Relaxed structures from a DFT study of an adlayer of Cp on Cu(111)

They can include metastable forms and reference structures, such as a clean host or a free molecule. Learned potentials proposed many of the starting structures, and made any amorphous part.

A slab (C20Cu64H20), relaxed in rev-vdW-DF2 with the first 32 atoms held:
104
Lattice="10.2041 0 0 -5.102 8.837 0 0 0 25" pbc="T T F"
Cu 1.276 0.736 6
Cu 3.826 0.736 6
Cu 6.378 0.736 6
Cu 8.929 0.736 6
Cu 0 2.946 6
Cu 2.551 2.946 6
Cu 5.102 2.946 6
Cu 7.653 2.946 6
Cu -1.276 5.155 6
Cu 1.275 5.155 6
Cu 3.826 5.155 6
Cu 6.378 5.155 6
Cu -2.551 7.364 6
Cu 0 7.364 6
Cu 2.551 7.364 6
Cu 5.102 7.364 6
Cu 0 0 8.083
Cu 2.551 0 8.083
Cu 5.102 0 8.083
Cu 7.653 0 8.083
Cu -1.276 2.209 8.083
Cu 1.275 2.209 8.083
Cu 3.826 2.209 8.083
Cu 6.378 2.209 8.083
Cu -2.551 4.418 8.083
Cu 0 4.418 8.083
Cu 2.551 4.418 8.083
Cu 5.102 4.418 8.083
Cu -3.827 6.628 8.083
Cu -1.276 6.628 8.083
Cu 1.276 6.628 8.083
Cu 3.826 6.628 8.083
Cu -0.038 1.486 10.121
Cu -1.314 3.694 10.109
Cu 6.333 3.703 10.137
Cu -2.587 5.91 10.132
Cu -3.847 8.105 10.137
Cu 2.518 1.495 10.179
Cu 5.066 1.478 10.171
Cu 7.628 1.464 10.207
Cu 1.271 3.709 10.159
Cu 3.787 3.713 10.165
Cu -0.006 5.904 10.163
Cu 2.527 5.89 10.181
Cu 5.074 5.933 10.207
Cu -1.286 8.128 10.161
Cu 1.238 8.116 10.155
Cu 3.818 8.133 10.192
Cu 1.178 0.738 12.132
Cu -0.069 2.993 12.103
Cu -1.338 5.147 12.139
Cu 3.744 0.775 12.24
Cu 5.079 2.995 12.158
Cu 7.588 2.988 12.183
Cu -0.029 7.317 12.213
Cu -2.562 7.36 12.168
Cu 2.538 7.396 12.152
Cu 6.326 0.755 12.262
Cu 2.49 2.954 12.254
Cu 1.226 5.162 12.293
Cu 3.855 5.218 12.257
Cu 6.383 5.182 12.259
Cu 5.072 7.419 12.33
Cu 8.881 0.815 12.362
H 1.406 0.625 14.04
C 0.354 0.316 14.159
C -0.149 7.425 14.348
C 0.835 8.466 14.349
C 3.851 0.606 14.414
C 5.26 0.871 14.386
C 2.092 3.311 14.4
C 3.481 3.61 14.364
C 3.646 5.021 14.389
C -1.432 8.039 14.389
H -0.604 2.337 14.532
H 7.448 2.819 14.52
H 4.306 2.94 14.544
C 1.381 4.556 14.466
H -1.6 5.217 14.495
C 2.343 5.598 14.464
H 1.901 8.374 14.535
C -0.65 1.254 14.637
H 5.742 1.817 14.607
H 0.024 6.4 14.635
H -2.365 7.513 14.587
H 1.627 2.378 14.697
H 4.574 5.502 14.685
H 2.167 6.636 14.695
H 3.102 1.3 14.761
H 0.341 4.615 14.784
H 5.866 7.037 14.825
C 5.196 7.897 14.817
C 7.13 3.661 15.136
C -2.428 4.942 15.148
C 8.757 0.579 15.574
C 4.107 8.08 15.678
H 7.952 1.033 16.149
C 6.238 3.62 16.227
C -2.924 5.67 16.245
H 3.709 7.327 16.356
H 5.625 2.778 16.544
H -2.605 6.657 16.575
C 6.332 4.855 16.907
H 5.796 5.119 17.818

A slab (C20Cu64H20), relaxed in rev-vdW-DF2 with the first 32 atoms held:
104
Lattice="10.2041 0 0 -5.102 8.837 0 0 0 25" pbc="T T F"
Cu 1.276 0.736 6
Cu 3.826 0.736 6
Cu 6.378 0.736 6
Cu 8.929 0.736 6
Cu 0 2.946 6
Cu 2.551 2.946 6
Cu 5.102 2.946 6
Cu 7.653 2.946 6
Cu -1.276 5.155 6
Cu 1.275 5.155 6
Cu 3.826 5.155 6
Cu 6.378 5.155 6
Cu -2.551 7.364 6
Cu 0 7.364 6
Cu 2.551 7.364 6
Cu 5.102 7.364 6
Cu 0 0 8.083
Cu 2.551 0 8.083
Cu 5.102 0 8.083
Cu 7.653 0 8.083
Cu -1.276 2.209 8.083
Cu 1.275 2.209 8.083
Cu 3.826 2.209 8.083
Cu 6.378 2.209 8.083
Cu -2.551 4.418 8.083
Cu 0 4.418 8.083
Cu 2.551 4.418 8.083
Cu 5.102 4.418 8.083
Cu -3.827 6.628 8.083
Cu -1.276 6.628 8.083
Cu 1.276 6.628 8.083
Cu 3.826 6.628 8.083
Cu -0.028 1.476 10.133
Cu 2.521 1.52 10.145
Cu 5.106 1.473 10.135
Cu 1.28 3.691 10.142
Cu 6.375 3.687 10.134
Cu 1.261 8.116 10.14
Cu 7.628 1.484 10.236
Cu -1.316 3.703 10.169
Cu 3.803 3.697 10.162
Cu -2.559 5.92 10.162
Cu -0.05 5.918 10.17
Cu 2.56 5.893 10.155
Cu 5.085 5.89 10.189
Cu -3.866 8.129 10.162
Cu -1.304 8.107 10.152
Cu 3.811 8.105 10.155
Cu 3.803 0.807 12.109
Cu 5.097 2.936 12.139
Cu -0.008 2.982 12.117
Cu 1.231 5.185 12.12
Cu 8.925 0.71 12.232
Cu 1.289 0.86 12.178
Cu 6.406 5.126 12.153
Cu 5.045 7.325 12.231
Cu -2.622 7.421 12.207
Cu -0.008 7.427 12.224
Cu 2.505 7.35 12.172
Cu 6.333 0.729 12.328
Cu 7.649 2.901 12.329
Cu 3.849 5.113 12.317
Cu -1.271 5.168 12.318
Cu 2.567 3.022 12.359
C 7.536 4.539 14.133
H 6.613 5.136 14.104
H -0.827 7.727 14.133
C 9.835 0.033 14.29
C 1.936 0.239 14.308
C 0.711 0.974 14.258
H 1.499 3.834 14.34
H 3.215 5.751 14.25
C 0.233 7.953 14.302
C 5.297 7.563 14.369
C -3.48 7.69 14.381
H 8.789 0.255 14.517
H 2.916 0.672 14.491
H 0.597 2.034 14.452
C 7.472 3.155 14.533
C 3.54 4.731 14.494
H 6.549 2.588 14.572
C 2.542 3.68 14.623
C -1.422 5.061 14.635
H 1.104 5.923 14.747
H -1.143 6.1 14.728
H 4.753 6.697 14.72
H 5.026 1.288 14.808
H -2.805 6.927 14.753
C 5.653 0.4 14.887
C 1.143 6.996 14.896
C -1.579 2.885 15.31
C -0.79 4.036 15.371
C 4.548 4.457 15.466
C 2.96 2.83 15.671
H 5.422 5.06 15.695
C 6.691 0.209 15.798
H 8.848 1.95 15.813
C 1.97 7.674 15.783
H 0.132 4.148 15.94
H 2.404 1.995 16.087
C 4.193 3.3 16.164
H 2.758 7.223 16.386
H 7.101 0.97 16.457
H 4.766 2.847 16.973

A slab (C20Cu64H20), relaxed in rev-vdW-DF2 with the first 32 atoms held:
104
Lattice="10.2041 0 0 -5.102 8.837 0 0 0 25" pbc="T T F"
Cu 1.276 0.736 6
Cu 3.826 0.736 6
Cu 6.378 0.736 6
Cu 8.929 0.736 6
Cu 0 2.946 6
Cu 2.551 2.946 6
Cu 5.102 2.946 6
Cu 7.653 2.946 6
Cu -1.276 5.155 6
Cu 1.275 5.155 6
Cu 3.826 5.155 6
Cu 6.378 5.155 6
Cu -2.551 7.364 6
Cu 0 7.364 6
Cu 2.551 7.364 6
Cu 5.102 7.364 6
Cu 0 0 8.083
Cu 2.551 0 8.083
Cu 5.102 0 8.083
Cu 7.653 0 8.083
Cu -1.276 2.209 8.083
Cu 1.275 2.209 8.083
Cu 3.826 2.209 8.083
Cu 6.378 2.209 8.083
Cu -2.551 4.418 8.083
Cu 0 4.418 8.083
Cu 2.551 4.418 8.083
Cu 5.102 4.418 8.083
Cu -3.827 6.628 8.083
Cu -1.276 6.628 8.083
Cu 1.276 6.628 8.083
Cu 3.826 6.628 8.083
Cu -1.307 3.697 10.122
Cu 1.247 3.706 10.122
Cu 3.829 3.697 10.139
Cu 6.346 3.693 10.149
Cu -2.583 5.906 10.141
Cu 1.245 8.123 10.145
Cu -0.019 1.461 10.156
Cu 2.527 1.485 10.177
Cu 5.075 1.47 10.176
Cu 7.636 1.474 10.172
Cu -0.018 5.905 10.205
Cu 2.522 5.879 10.175
Cu 5.054 5.9 10.21
Cu -3.869 8.124 10.161
Cu -1.296 8.134 10.161
Cu 3.817 8.123 10.164
Cu -0.058 2.964 12.108
Cu 2.527 3.022 12.108
Cu -2.591 7.354 12.137
Cu 2.521 7.359 12.124
Cu 6.4 0.748 12.226
Cu 5.113 2.929 12.219
Cu 7.631 2.999 12.183
Cu 6.352 5.136 12.241
Cu -1.342 5.156 12.231
Cu -0.051 7.392 12.235
Cu 1.276 0.791 12.259
Cu 3.761 0.76 12.273
Cu 8.901 0.763 12.255
Cu 1.189 5.176 12.323
Cu 3.777 5.169 12.319
Cu 5.075 7.343 12.254
H 2.866 3.038 14.013
C 2.61 4.104 14.096
C 6.266 1.111 14.356
C -0.662 1.237 14.363
C 0.773 1.17 14.393
C 5.072 1.886 14.419
H 0.396 3.913 14.426
C 5.073 7.851 14.374
C -0.63 8.494 14.441
C -3.951 8.638 14.427
C 0.788 8.568 14.36
C 3.959 8.743 14.36
C 3.971 0.991 14.484
C 1.288 4.526 14.511
H -1.097 5.416 14.468
H 1.418 7.697 14.511
H 7.229 1.53 14.614
H -1.216 2.143 14.615
H 6.51 5.869 14.551
H 2.96 8.423 14.597
H 1.376 2.024 14.678
H 5.067 2.939 14.696
H 4.618 4.851 14.732
C 3.544 4.994 14.727
H 5.004 6.824 14.702
H -1.176 7.584 14.69
H -2.977 8.229 14.658
H 2.991 1.267 14.837
C -1.8 4.826 15.061
C 6.994 5.091 15.134
C 1.445 5.595 15.413
C 2.816 5.884 15.536
H 0.636 6.083 15.954
C -1.478 3.917 16.092
C 6.468 4.349 16.204
H 3.244 6.646 16.186
H -0.488 3.564 16.37
H 5.446 4.357 16.577
C 7.535 3.623 16.788
H 7.456 2.981 17.664
